Relaxed point defects in SnC2O4 (C2/c)

Each is one defect in a periodic cell, named by the atoms that it adds and removes. Nearby atoms may have rearranged, and its site needn't be the most stable one. Unless it was free, the lattice is the bulk crystal's, which may come from another functional.

One interstitial C atom (C17O32Sn8, charge +2), loosely relaxed in r2SCAN+rVV10:
57
Lattice="-4.7084 -5.4226 6.6722 4.7084 -5.4226 -6.6722 10.2605 0 0.0788" pbc="T T T"
O 11.739 -5.582 -5.543
Sn 13.855 -4.777 -5.023
O 5.555 -5.751 -4.352
C 5.498 -6.671 -3.509
O 8.581 -3.949 -3.479
C 10.956 -3.753 -3.516
O 3.103 -6.41 -3.423
C 9.659 -4.476 -3.146
O 6.503 -7.27 -3.016
C 4.112 -7.093 -2.975
O 12.044 -4.223 -3.041
O 9.804 -5.587 -2.521
O 4.165 -2.561 -2.156
O 4.035 -7.992 -2.132
Sn 1.556 -5.893 -1.874
Sn 6.336 -8.912 -1.54
Sn 6.301 -3.431 -1.54
O 3.438 -5.243 -1.029
O 8.43 -2.61 -0.956
O 8.357 -8.044 -0.925
O 0.708 -9.68 -0.64
C 1.723 -9.021 -0.465
C 1.675 -7.53 -0.376
O 0.961 -4.472 -0.392
C 3.075 -9.731 -0.239
C 8.409 -1.649 -0.159
O 5.93 -7.187 -0.128
C 8.329 -7.07 -0.128
C 3.338 -4.339 -0.142
O 6.017 -1.714 -0.131
C 1.92 -3.878 0.224
C 6.945 -6.561 0.318
C 7.041 -1.13 0.325
O 9.436 -1.054 0.302
O 9.349 -6.504 0.359
O 4.312 -3.794 0.427
O 3.943 -9.166 0.474
O 1.906 -7.062 0.718
O 6.909 -5.595 1.111
O 1.789 -2.968 1.054
Sn 9.05 -4.759 1.769
Sn 3.872 -2.025 1.846
Sn 4.089 -7.38 1.904
O 6.192 -8.158 2.443
O 0.897 -5.49 2.554
O 6.071 -2.676 2.707
O -1.515 -6.466 3.183
C 0.876 -6.537 3.232
O 3.654 -3.826 3.182
C 6.056 -3.801 3.257
C 4.692 -4.456 3.546
O 1.889 -7.221 3.599
O 7.087 -4.453 3.63
C -0.496 -7.056 3.686
O 4.695 -5.577 4.117
Sn 6.837 -6.341 4.881
O -1.542 -5.424 5.871

One interstitial C atom (C17O32Sn8, charge -2), loosely relaxed in r2SCAN+rVV10:
57
Lattice="-4.7084 -5.4226 6.6722 4.7084 -5.4226 -6.6722 10.2605 0 0.0788" pbc="T T T"
O 11.594 -5.582 -5.75
Sn 3.884 -4.591 -5.354
O 5.697 -5.662 -4.398
C 5.614 -6.598 -3.569
O 3.233 -6.464 -3.625
C 10.908 -3.787 -3.588
O 8.501 -3.671 -3.539
C 9.523 -4.328 -3.183
O 6.599 -7.201 -3.053
C 4.218 -7.064 -3.137
O 11.903 -4.364 -3.03
O 9.475 -5.389 -2.509
O 4.164 -8.012 -2.305
O 4.163 -2.418 -2.243
Sn 1.358 -6.155 -1.881
Sn 6.239 -3.41 -1.712
Sn 6.096 -8.855 -1.435
O 3.386 -5.288 -1.054
O 8.439 -8.038 -0.873
O 8.311 -2.823 -0.862
O 0.922 -4.443 -0.362
C 3.236 -9.636 -0.255
O 6.019 -6.958 -0.306
O 0.871 -10.024 -0.219
C 8.413 -7.006 -0.175
C 3.304 -4.355 -0.223
O 5.943 -1.822 -0.227
C 8.333 -1.78 -0.148
C 1.947 -9.269 0.203
O 4.292 -9.002 0.201
C 7.046 -6.404 0.186
C 1.907 -3.856 0.17
C 6.955 -1.179 0.229
O 9.435 -6.392 0.269
O 4.29 -3.78 0.324
O 9.382 -1.241 0.283
O 7.038 -5.383 0.914
O 1.837 -2.915 0.994
C 1.816 -8.368 1.222
Sn -1.042 -4.689 1.575
Sn 3.796 -7.354 1.74
Sn 3.914 -2.042 1.728
O 0.665 -8.267 1.816
O 6.261 -8.261 2.289
O 1.04 -5.52 2.336
O 6.048 -2.77 2.447
O -1.423 -6.366 2.998
O 3.651 -3.779 3.103
C 0.954 -6.457 3.174
C 6.035 -3.774 3.201
C -0.437 -6.934 3.573
C 4.667 -4.341 3.616
O 7.066 -4.344 3.661
O 1.965 -6.984 3.758
O 4.649 -5.3 4.413
Sn -3.395 -6.101 4.988
O -1.347 -5.183 5.591

One interstitial C atom (C17O32Sn8, charge -4), loosely relaxed in r2SCAN+rVV10:
57
Lattice="-4.7084 -5.4226 6.6722 4.7084 -5.4226 -6.6722 10.2605 0 0.0788" pbc="T T T"
O 11.633 -5.618 -5.374
Sn 3.507 -4.589 -4.67
O 5.601 -5.227 -4.014
O 3.224 -6.381 -3.5
C 5.581 -6.4 -3.456
C 10.762 -3.799 -3.386
O 8.376 -3.595 -3.392
C 4.315 -7.019 -3.177
O 6.662 -7.014 -3.097
C 9.373 -4.197 -2.889
O 11.753 -4.363 -2.817
O 4.3 -3.002 -2.664
O 4.286 -8.178 -2.626
Sn 6.41 -8.951 -2.044
O 9.292 -5.095 -2.016
Sn 6.392 -3.42 -1.777
Sn 1.028 -6.161 -1.452
O 8.498 -7.879 -1.135
O 3.231 -5.379 -0.755
O 8.465 -2.506 -0.817
O 0.852 -9.588 -0.501
C 3.006 -0.527 -0.426
O 5.995 -7.262 -0.285
C 8.39 -7.049 -0.212
C 3.203 -9.925 -0.131
C 1.935 -9.1 -0.084
O 0.826 -4.446 -0.062
C 3.203 -4.288 -0.133
O 6.013 -1.644 -0.138
C 8.41 -1.562 -0.003
O 4.203 -3.576 0.158
C 6.97 -6.656 0.255
C 1.834 -3.77 0.319
O 9.362 -6.467 0.37
C 7.01 -1.077 0.424
O 2.006 -7.952 0.48
O 9.41 -0.974 0.513
O 4.195 -9.446 0.655
O 1.79 -2.727 0.997
O 6.864 -5.768 1.127
Sn 4.022 -1.611 1.282
Sn 4.114 -7.527 1.518
Sn -1.383 -4.812 2.064
O 6.138 -8.426 2.322
O 6.136 -3.161 2.298
O 0.755 -5.323 2.767
O 3.559 -3.833 3.031
O -1.585 -6.697 3.097
C 5.956 -4.049 3.138
C 0.762 -6.515 3.308
C -0.439 -7.218 3.485
C 4.524 -4.398 3.627
O 1.895 -7.059 3.718
O 6.911 -4.74 3.664
O 4.429 -5.191 4.589
Sn 6.604 -6.356 5.241
O -1.061 -4.991 5.27

One interstitial C atom (C17O32Sn8, charge +1, atomic moments summing to 0.7 μB), loosely relaxed in r2SCAN+rVV10:
57
Lattice="-4.7084 -5.4226 6.6722 4.7084 -5.4226 -6.6722 10.2605 0 0.0788" pbc="T T T"
O 11.734 -5.594 -5.608
Sn 3.604 -4.773 -5.095
O 5.607 -5.718 -4.388
C 10.964 -3.861 -3.565
C 5.548 -6.639 -3.545
O 3.149 -6.476 -3.501
O 8.578 -3.878 -3.468
C 9.624 -4.47 -3.128
O 12.015 -4.375 -3.058
O 6.554 -7.215 -3.028
C 4.169 -7.11 -3.042
O 9.686 -5.553 -2.457
O 4.119 -8.03 -2.211
O 4.166 -2.577 -2.191
Sn 1.46 -5.999 -1.839
Sn 6.317 -8.879 -1.573
Sn 6.297 -3.467 -1.602
O 3.399 -5.255 -1.094
O 8.366 -8.053 -0.896
O 8.443 -2.654 -0.94
O 0.689 -9.698 -0.656
O 0.931 -4.496 -0.39
C 1.7 -9.012 -0.259
C 1.722 -7.583 -0.199
O 5.937 -7.131 -0.18
C 3.311 -4.361 -0.204
O 6.02 -1.734 -0.192
C 8.416 -1.683 -0.158
C 3.032 -9.673 -0.092
C 8.341 -7.083 -0.099
C 1.901 -3.902 0.195
C 6.959 -6.534 0.294
C 7.041 -1.151 0.279
O 9.441 -1.093 0.32
O 9.353 -6.542 0.435
O 4.293 -3.817 0.361
O 4.014 -9.091 0.479
O 2.169 -6.897 0.708
O 1.792 -2.983 1.023
O 6.912 -5.567 1.084
Sn 9.025 -4.757 1.815
Sn 3.874 -2.028 1.77
Sn 4.234 -7.391 1.865
O 6.28 -8.344 2.295
O 0.899 -5.479 2.555
O 6.041 -2.716 2.606
C 0.876 -6.528 3.232
O -1.515 -6.436 3.204
O 3.61 -3.76 3.168
C 6.013 -3.803 3.235
O 1.89 -7.214 3.588
O 7.034 -4.467 3.595
C 4.628 -4.381 3.607
C -0.502 -7.042 3.681
O 4.584 -5.42 4.304
Sn 6.724 -6.21 5.066
O -1.59 -5.391 6.04

One interstitial C atom (C17O32Sn8, charge -1, atomic moments summing to 0.7 μB), loosely relaxed in r2SCAN+rVV10:
57
Lattice="-4.7084 -5.4226 6.6722 4.7084 -5.4226 -6.6722 10.2605 0 0.0788" pbc="T T T"
O 11.719 -5.48 -5.812
Sn 3.852 -4.725 -5.334
O 5.74 -5.701 -4.45
O 3.265 -6.413 -3.66
C 5.643 -6.594 -3.579
C 10.798 -3.779 -3.552
O 8.406 -3.739 -3.541
C 4.238 -7.022 -3.135
C 9.436 -4.362 -3.139
O 11.825 -4.339 -3.07
O 6.624 -7.181 -3.033
O 9.421 -5.403 -2.447
O 4.156 -7.936 -2.278
O 4.155 -2.391 -2.233
Sn 1.355 -6.14 -1.847
Sn 6.187 -3.369 -1.647
Sn 6.15 -8.85 -1.491
O 3.387 -5.242 -1.084
O 8.406 -8.074 -0.835
O 8.328 -2.815 -0.849
O 0.88 -10.056 -0.291
C 3.251 -9.673 -0.291
O 0.921 -4.453 -0.346
O 5.997 -7.004 -0.235
C 3.303 -4.324 -0.236
C 8.361 -1.765 -0.161
O 5.97 -1.741 -0.18
C 8.398 -7.031 -0.148
C 1.946 -9.325 0.155
O 4.305 -9.068 0.212
C 7.032 -6.429 0.225
C 1.904 -3.852 0.184
C 7.009 -1.117 0.212
O 9.427 -6.421 0.281
O 4.291 -3.744 0.306
O 9.423 -1.228 0.262
O 7.026 -5.406 0.945
O 1.827 -2.923 1.017
C 1.776 -8.45 1.194
Sn -1.039 -4.676 1.565
Sn 3.91 -7.491 1.691
Sn 3.901 -2.021 1.742
O 0.728 -8.303 1.863
O 6.089 -8.213 2.349
O 1.045 -5.473 2.381
O 6.051 -2.72 2.479
O -1.423 -6.362 2.985
O 3.664 -3.789 3.083
C 0.962 -6.393 3.232
C 6.053 -3.754 3.191
C -0.442 -6.896 3.596
C 4.69 -4.367 3.557
O 7.089 -4.323 3.639
O 1.953 -6.933 3.82
O 4.686 -5.383 4.285
Sn -3.371 -6.126 4.904
O -1.321 -5.19 5.535

One interstitial C atom (C17O32Sn8, charge -3, atomic moments summing to 0.7 μB), loosely relaxed in r2SCAN+rVV10:
57
Lattice="-4.7084 -5.4226 6.6722 4.7084 -5.4226 -6.6722 10.2605 0 0.0788" pbc="T T T"
O 11.649 -5.589 -5.405
Sn 3.455 -4.574 -4.783
O 5.646 -5.284 -4.128
O 3.255 -6.351 -3.502
C 5.65 -6.381 -3.499
C 10.776 -3.823 -3.417
O 8.393 -3.565 -3.35
C 4.296 -7.005 -3.174
O 6.673 -6.984 -3.08
O 11.767 -4.411 -2.877
C 9.386 -4.189 -2.872
O 4.305 -3.017 -2.656
O 4.293 -8.114 -2.603
Sn 6.519 -8.984 -1.985
O 9.312 -5.082 -1.998
Sn 6.392 -3.394 -1.715
Sn 1.016 -6.165 -1.429
O 8.487 -7.901 -1.121
O 3.234 -5.363 -0.772
O 8.474 -2.526 -0.784
O 0.821 -9.605 -0.475
C 3.013 -0.517 -0.452
O 5.991 -7.254 -0.318
C 8.377 -7.059 -0.203
C 3.179 -9.918 -0.128
C 1.9 -9.11 -0.056
C 3.208 -4.278 -0.139
O 6.022 -1.628 -0.145
O 0.827 -4.455 -0.045
C 8.417 -1.568 0.01
C 6.959 -6.657 0.242
O 4.205 -3.562 0.15
C 1.835 -3.774 0.327
O 9.35 -6.485 0.377
C 7.023 -1.066 0.408
O 1.969 -7.969 0.528
O 9.409 -0.969 0.533
O 4.174 -9.451 0.664
O 1.788 -2.733 1.01
O 6.85 -5.775 1.121
Sn 4.03 -1.579 1.27
Sn 4.07 -7.54 1.525
Sn -1.418 -4.84 2.041
O 6.138 -8.456 2.29
O 6.127 -3.173 2.293
O 0.752 -5.34 2.763
O -1.582 -6.73 3.09
C 5.939 -4.053 3.138
O 3.543 -3.793 3.084
C 0.77 -6.517 3.312
C -0.442 -7.246 3.484
O 1.894 -7.054 3.731
O 6.898 -4.751 3.651
C 4.514 -4.384 3.651
O 4.408 -5.175 4.613
Sn 6.627 -6.368 5.218
O -1.062 -4.951 5.271

One interstitial O atom (C16O33Sn8, charge +2), loosely relaxed in r2SCAN+rVV10:
57
Lattice="-4.7084 -5.4226 6.6722 4.7084 -5.4226 -6.6722 10.2605 0 0.0788" pbc="T T T"
O 11.65 -5.735 -5.522
Sn 13.735 -4.683 -4.88
O 5.609 -5.397 -4.247
C 10.788 -3.823 -3.572
O 8.394 -3.678 -3.594
O 3.234 -6.437 -3.536
C 5.635 -6.432 -3.539
C 4.282 -7.063 -3.149
O 6.683 -6.988 -3.088
C 9.404 -4.258 -3.074
O 11.784 -4.425 -3.039
O 4.283 -8.111 -2.47
O 4.326 -3.073 -2.483
O 9.357 -5.136 -2.182
Sn 6.486 -8.823 -1.861
Sn 11.442 -6.283 -1.917
Sn 6.617 -3.489 -1.762
O 8.534 -2.307 -1.239
O 8.591 -7.936 -1.071
O 2.727 -5.344 -0.72
O 6.083 -7.105 -0.37
O 0.936 -9.742 -0.321
O 6.055 -1.793 -0.285
C 8.426 -1.478 -0.315
C 3.341 -9.807 -0.203
C 8.482 -7.083 -0.183
C 2.866 -4.281 -0.063
C 1.975 -9.185 0.153
O 4.368 -9.205 0.24
C 7.077 -6.587 0.175
O 3.968 -3.748 0.221
C 7.032 -1.153 0.233
O 9.408 -0.865 0.221
O 0.509 -4.221 0.315
O 9.449 -6.563 0.484
C 1.633 -3.547 0.523
O 1.966 -8.159 0.872
O 7.009 -5.651 1.041
O -0.641 -3.625 1.006
O 1.748 -2.483 1.103
Sn 4.262 -1.937 1.492
Sn 4.064 -7.414 1.57
Sn 8.832 -5.249 2.037
O 6.411 -3.032 2.036
O 6.158 -8.353 2.239
O 0.526 -5.427 2.767
C 6.341 -3.879 2.929
O 3.971 -3.587 3.022
O -1.63 -6.957 3.145
C 0.729 -6.565 3.32
O 7.355 -4.549 3.399
C 4.947 -4.228 3.508
C -0.516 -7.417 3.597
O 1.847 -7.014 3.634
O 4.853 -5.132 4.364
Sn -3.657 -6.203 5.24
O -1.37 -5.439 5.789

One interstitial O atom (C16O33Sn8, charge -2), loosely relaxed in r2SCAN+rVV10:
57
Lattice="-4.7084 -5.4226 6.6722 4.7084 -5.4226 -6.6722 10.2605 0 0.0788" pbc="T T T"
O 11.787 -5.405 -5.778
Sn 13.678 -4.625 -4.801
O 5.586 -5.345 -4.155
O 9.357 -5.7 -4.119
O 3.184 -6.498 -3.71
O 8.266 -3.699 -3.618
C 5.569 -6.397 -3.473
C 10.668 -3.927 -3.53
C 9.309 -4.631 -3.3
C 4.204 -7.055 -3.206
O 6.59 -6.955 -2.976
O 11.694 -4.464 -2.981
O 4.196 -8.11 -2.531
O 4.214 -2.77 -2.436
O 9.179 -5.001 -1.979
Sn 6.987 -3.606 -1.847
Sn 6.372 -8.787 -1.741
Sn 11.067 -6.14 -1.595
O 8.718 -2.366 -1.077
O 8.408 -8.056 -0.855
O 3.026 -5.597 -0.937
O 6.208 -1.617 -0.374
O 0.865 -9.69 -0.327
C 3.252 -9.633 -0.253
O 5.974 -7.097 -0.266
O 0.727 -4.539 -0.159
C 8.576 -1.466 -0.212
C 3.131 -4.634 -0.123
C 8.346 -7.102 -0.048
C 7.161 -0.993 0.139
C 1.875 -9.097 0.16
O 4.271 -9.056 0.216
C 6.963 -6.557 0.314
C 1.783 -3.993 0.314
O 4.194 -4.204 0.377
O 9.538 -0.884 0.368
O 9.353 -6.563 0.501
O 1.836 -8.116 0.931
O 1.758 -3.022 1.091
O 6.911 -5.644 1.163
Sn 4.1 -1.941 1.316
Sn 4.006 -7.446 1.765
Sn -1.196 -4.772 1.751
O 6.143 -2.87 2.166
O 6.052 -8.348 2.384
O 0.906 -5.495 2.506
C 6.067 -3.732 3.062
O -1.474 -6.47 3.167
C 0.909 -6.549 3.197
O 3.706 -3.437 3.169
C -0.459 -7.142 3.588
O 1.961 -7.131 3.581
O 7.06 -4.335 3.592
C 4.678 -4.12 3.588
O 4.618 -5.08 4.397
Sn 6.727 -6.011 5.052
O -1.431 -5.192 5.635

One interstitial O atom (C16O33Sn8, charge +1, atomic moments summing to 0.8 μB), loosely relaxed in r2SCAN+rVV10:
57
Lattice="-4.7084 -5.4226 6.6722 4.7084 -5.4226 -6.6722 10.2605 0 0.0788" pbc="T T T"
O 11.617 -5.698 -5.487
Sn 13.716 -4.673 -4.87
O 5.587 -5.443 -4.27
O 8.395 -3.724 -3.592
C 5.602 -6.471 -3.55
O 3.202 -6.448 -3.547
C 10.787 -3.834 -3.516
C 4.242 -7.072 -3.149
O 6.64 -7.038 -3.098
C 9.397 -4.304 -3.061
O 11.787 -4.408 -2.959
O 4.239 -8.11 -2.455
O 4.308 -2.891 -2.43
O 9.343 -5.215 -2.204
Sn 6.464 -8.83 -1.79
Sn 11.469 -6.235 -1.755
Sn 6.533 -3.442 -1.738
O 8.47 -2.271 -1.215
O 8.525 -7.916 -1.05
O 3.13 -5.393 -0.834
O 0.882 -9.737 -0.29
O 6.046 -7.121 -0.314
C 8.388 -1.459 -0.273
C 3.278 -9.824 -0.176
C 8.438 -7.045 -0.161
O 6.02 -1.769 -0.237
C 3.208 -4.351 -0.136
O 0.847 -4.316 -0.075
C 1.923 -9.179 0.173
C 7.033 -6.561 0.234
O 4.313 -9.241 0.272
O 4.269 -3.807 0.265
C 1.924 -3.66 0.314
C 6.997 -1.128 0.277
O 9.373 -0.866 0.279
O 9.413 -6.512 0.459
O 9.893 -3.724 0.565
O 1.932 -8.144 0.88
O 1.931 -2.624 0.962
O 6.948 -5.638 1.092
Sn 4.065 -7.458 1.595
Sn 4.227 -1.951 1.584
Sn 8.914 -5.004 1.962
O 6.16 -8.365 2.292
O 6.24 -2.978 2.264
O 0.735 -5.467 2.547
O 3.737 -3.644 3.049
O -1.572 -6.761 3.14
C 6.119 -3.884 3.119
C 0.82 -6.545 3.204
C -0.487 -7.267 3.57
O 1.898 -7.067 3.581
O 7.087 -4.524 3.645
C 4.704 -4.274 3.579
O 4.598 -5.171 4.441
Sn 6.577 -6.15 5.229
O -1.442 -5.449 5.81

One interstitial O atom (C16O33Sn8, charge -1, atomic moments summing to 0.8 μB), loosely relaxed in r2SCAN+rVV10:
57
Lattice="-4.7084 -5.4226 6.6722 4.7084 -5.4226 -6.6722 10.2605 0 0.0788" pbc="T T T"
O 11.73 -5.433 -5.758
Sn 13.683 -4.64 -4.838
O 9.439 -5.783 -4.16
O 5.572 -5.384 -4.2
O 3.171 -6.498 -3.692
O 8.25 -3.799 -3.662
C 10.656 -3.954 -3.561
C 5.554 -6.42 -3.492
C 9.3 -4.675 -3.317
C 4.187 -7.055 -3.184
O 6.576 -6.976 -2.993
O 11.686 -4.448 -2.987
O 4.177 -8.088 -2.472
O 4.249 -2.805 -2.507
O 9.207 -5.053 -2.012
Sn 6.891 -3.641 -1.92
Sn 6.327 -8.774 -1.68
Sn 11.115 -6.067 -1.536
O 8.577 -2.409 -1.091
O 8.43 -7.956 -0.921
O 3.2 -5.459 -0.926
O 0.822 -9.753 -0.289
C 3.21 -9.741 -0.195
O 5.98 -7.095 -0.22
C 3.274 -4.454 -0.192
O 0.871 -4.347 -0.185
O 6.063 -1.72 -0.185
C 8.459 -1.512 -0.222
C 8.366 -7.029 -0.088
C 1.838 -9.166 0.195
O 4.232 -9.114 0.202
C 1.934 -3.779 0.207
C 7.056 -1.046 0.208
C 6.976 -6.537 0.338
O 4.348 -3.964 0.283
O 9.441 -0.922 0.32
O 9.371 -6.459 0.445
O 1.805 -8.169 0.946
O 1.957 -2.722 0.888
O 6.918 -5.637 1.2
Sn 4.24 -2.042 1.423
Sn 3.979 -7.486 1.736
Sn -1.214 -4.765 1.796
O 6.156 -2.864 2.25
O 6.008 -8.377 2.351
O 0.932 -5.481 2.505
C 6.063 -3.754 3.132
O 3.699 -3.498 3.074
O -1.461 -6.481 3.158
C 0.928 -6.537 3.189
C -0.437 -7.152 3.553
O 1.972 -7.123 3.603
C 4.656 -4.16 3.585
O 7.041 -4.35 3.668
O 4.549 -5.094 4.406
Sn 6.629 -6.099 5.114
O -1.485 -5.371 5.791

Sn in place of one C atom (C15O32Sn9, charge -2), loosely relaxed in r2SCAN+rVV10:
56
Lattice="-4.7084 -5.4226 6.6722 4.7084 -5.4226 -6.6722 10.2605 0 0.0788" pbc="T T T"
O 11.547 -5.631 -5.765
Sn 13.697 -4.88 -5.069
O 5.599 -5.961 -4.546
C 5.57 -6.796 -3.619
O 3.183 -6.653 -3.616
O 8.477 -3.315 -3.554
C 10.827 -3.821 -3.543
O 6.58 -7.333 -3.077
C 4.19 -7.219 -3.125
C 9.372 -4.161 -3.135
O 11.745 -4.478 -3.006
O 9.115 -5.15 -2.442
O 4.128 -2.515 -2.376
O 4.155 -8.132 -2.253
Sn 6.282 -3.447 -1.973
Sn 6.178 -8.941 -1.507
Sn 1.416 -6.509 -1.307
O 3.393 -5.319 -1.119
O 8.471 -7.989 -0.98
O 8.264 -2.859 -0.883
O 6.046 -7.018 -0.345
C 3.33 -4.387 -0.286
O 5.86 -1.797 -0.327
C 8.439 -7.025 -0.2
O 0.952 -4.581 -0.191
C 8.227 -1.844 -0.152
O 0.454 -9.845 -0.13
C 3.38 -9.721 0.157
C 7.068 -6.445 0.154
C 1.953 -3.911 0.19
O 4.328 -3.8 0.22
C 6.867 -1.221 0.167
O 4.465 -9.023 0.316
O 9.445 -6.465 0.353
O 9.238 -1.308 0.381
O 2.284 -7.198 0.535
O 7.012 -5.461 0.92
O 1.909 -2.898 0.924
Sn 1.595 -8.997 1.345
Sn 4.3 -7.13 1.572
Sn 9.096 -4.662 1.693
Sn 4.003 -2.094 1.671
O 6.271 -8.313 2.279
O 6.087 -2.945 2.327
O 0.863 -5.237 2.611
O -1.518 -6.4 2.965
O 3.653 -3.82 3.02
C 6.037 -3.841 3.206
C 0.85 -6.302 3.28
C -0.527 -6.948 3.534
C 4.642 -4.371 3.595
O 1.874 -6.839 3.788
O 7.041 -4.361 3.771
O 4.566 -5.307 4.416
Sn -3.616 -5.946 5.323
O -1.388 -5.157 5.904

Sn in place of one C atom (C15O32Sn9, charge -1, atomic moments summing to 0.7 μB), loosely relaxed in r2SCAN+rVV10:
56
Lattice="-4.7084 -5.4226 6.6722 4.7084 -5.4226 -6.6722 10.2605 0 0.0788" pbc="T T T"
O 11.578 -5.599 -5.714
Sn 13.651 -4.866 -4.943
O 5.603 -5.84 -4.485
O 8.435 -3.408 -3.663
C 5.598 -6.72 -3.592
O 3.204 -6.631 -3.596
C 10.811 -3.842 -3.544
C 9.345 -4.192 -3.159
C 4.223 -7.197 -3.117
O 6.616 -7.25 -3.073
O 11.73 -4.519 -3.027
O 9.108 -5.156 -2.43
O 4.093 -2.54 -2.377
O 4.204 -8.14 -2.285
Sn 6.205 -3.419 -1.793
Sn 6.269 -8.917 -1.548
Sn 1.358 -6.458 -1.293
O 3.372 -5.313 -1.065
O 8.495 -7.983 -0.981
O 8.261 -2.795 -0.887
O 6.065 -7.032 -0.345
C 3.314 -4.359 -0.256
O 5.868 -1.73 -0.299
O 0.446 -9.883 -0.194
C 8.451 -7.019 -0.197
O 0.935 -4.546 -0.174
C 8.243 -1.801 -0.125
C 3.511 -9.801 0.056
C 7.076 -6.442 0.155
C 1.936 -3.882 0.221
O 4.318 -3.746 0.216
C 6.888 -1.179 0.205
O 4.547 -9.07 0.266
O 9.451 -6.455 0.36
O 9.252 -1.274 0.418
O 2.246 -7.264 0.595
O 7.007 -5.45 0.911
O 1.89 -2.873 0.959
Sn 1.703 -9.139 1.157
Sn 4.322 -7.157 1.574
Sn 9.079 -4.661 1.72
Sn 3.977 -2.062 1.706
O 6.266 -8.327 2.292
O 6.065 -2.918 2.339
O 0.856 -5.286 2.598
O -1.552 -6.406 2.984
O 3.627 -3.806 3.027
C 6.016 -3.833 3.197
C 0.822 -6.35 3.262
C -0.563 -6.964 3.542
C 4.621 -4.367 3.579
O 1.837 -6.944 3.729
O 7.016 -4.37 3.752
O 4.541 -5.326 4.379
Sn -3.677 -5.988 5.233
O -1.284 -5.238 5.825

Sn in place of one O atom (C16O31Sn9, charge +2), loosely relaxed in r2SCAN+rVV10:
56
Lattice="-4.7084 -5.4226 6.6722 4.7084 -5.4226 -6.6722 10.2605 0 0.0788" pbc="T T T"
O 11.761 -5.551 -5.468
Sn 3.605 -4.735 -5.004
O 5.637 -5.591 -4.311
O 8.544 -3.873 -3.647
C 10.916 -3.799 -3.593
C 5.591 -6.56 -3.518
O 3.2 -6.34 -3.432
C 9.578 -4.413 -3.179
O 6.594 -7.18 -3.055
O 11.98 -4.252 -3.077
C 4.21 -7.046 -3.036
O 9.653 -5.427 -2.432
O 4.137 -8.039 -2.301
O 4.113 -2.638 -2.329
Sn 6.429 -8.993 -1.77
Sn 1.505 -5.876 -1.785
Sn 6.291 -3.288 -1.577
O 8.433 -7.977 -0.953
O 3.457 -5.164 -0.985
O 8.421 -2.533 -0.943
O 0.776 -9.993 -0.55
O 0.988 -4.237 -0.41
C 3.125 -9.94 -0.337
C 1.731 -9.287 -0.198
O 5.912 -7.238 -0.2
C 8.297 -7.018 -0.172
C 3.372 -4.212 -0.156
C 8.406 -1.611 -0.103
O 6.015 -1.681 -0.033
O 4.132 -9.39 0.218
C 1.968 -3.673 0.176
C 6.899 -6.568 0.267
O 9.269 -6.379 0.367
O 4.356 -3.672 0.414
C 7.047 -1.095 0.4
O 9.439 -1.048 0.389
Sn 1.146 -7.307 0.736
O 1.885 -2.721 0.978
O 6.792 -5.631 1.084
Sn 4.279 -7.625 1.474
Sn 3.939 -1.904 1.83
Sn 8.766 -4.628 1.966
O 6.203 -8.285 2.239
O 6.083 -2.777 2.621
O -1.628 -6.554 3.042
O 0.621 -5.075 3.033
C 5.996 -3.854 3.238
O 3.606 -3.746 3.167
C 0.7 -6.237 3.531
O 6.993 -4.565 3.618
C 4.608 -4.412 3.584
C -0.609 -7.021 3.65
O 1.758 -6.778 3.961
O 4.552 -5.463 4.258
Sn 6.604 -6.427 4.953
O -1.543 -5.583 5.688

Sn in place of one O atom (C16O31Sn9, charge +4), loosely relaxed in r2SCAN+rVV10:
56
Lattice="-4.7084 -5.4226 6.6722 4.7084 -5.4226 -6.6722 10.2605 0 0.0788" pbc="T T T"
O 11.63 -5.423 -5.686
Sn 3.597 -4.546 -4.951
O 5.676 -5.302 -4.115
C 10.788 -3.812 -3.617
C 5.695 -6.391 -3.485
O 8.399 -3.687 -3.459
O 3.308 -6.285 -3.417
C 4.335 -7.018 -3.125
O 6.723 -7.012 -3.092
O 11.804 -4.431 -3.14
C 9.439 -4.118 -2.952
O 4.263 -8.124 -2.573
O 4.129 -2.921 -2.343
Sn 1.513 -6.35 -2.111
Sn 6.521 -8.892 -1.875
O 9.49 -4.801 -1.833
Sn 6.243 -3.481 -1.67
O 8.538 -7.964 -1.087
O 8.473 -2.534 -0.84
O 2.829 -5.235 -0.714
O 6.008 -7.196 -0.378
O 0.806 -9.884 -0.279
C 3.213 -9.858 -0.265
O 5.999 -1.628 -0.279
C 8.409 -7.12 -0.19
C 3.048 -4.147 -0.126
Sn 9.96 -3.793 -0.07
C 8.369 -1.531 -0.042
C 1.848 -9.288 0.168
O 4.247 -9.289 0.176
C 6.985 -6.668 0.196
C 6.978 -0.967 0.21
O 4.152 -3.702 0.268
C 1.84 -3.26 0.271
O 9.369 -6.571 0.467
O 9.362 -1.157 0.622
O 1.836 -8.29 0.914
O 1.975 -2.335 1.033
O 6.884 -5.763 1.091
Sn 3.986 -7.492 1.473
Sn 4.317 -1.837 1.657
Sn 8.717 -5.184 2.01
O 6.34 -3.008 2.136
O 6.107 -8.385 2.156
O 0.497 -5.46 2.654
C 6.199 -3.898 2.986
O 3.843 -3.603 3.028
O -1.743 -6.839 3.182
C 0.649 -6.556 3.291
O 7.197 -4.577 3.472
C 4.799 -4.27 3.515
C -0.644 -7.306 3.648
O 1.728 -7.069 3.654
O 4.712 -5.19 4.36
Sn 6.652 -6.142 5.121
O -1.51 -5.45 5.65
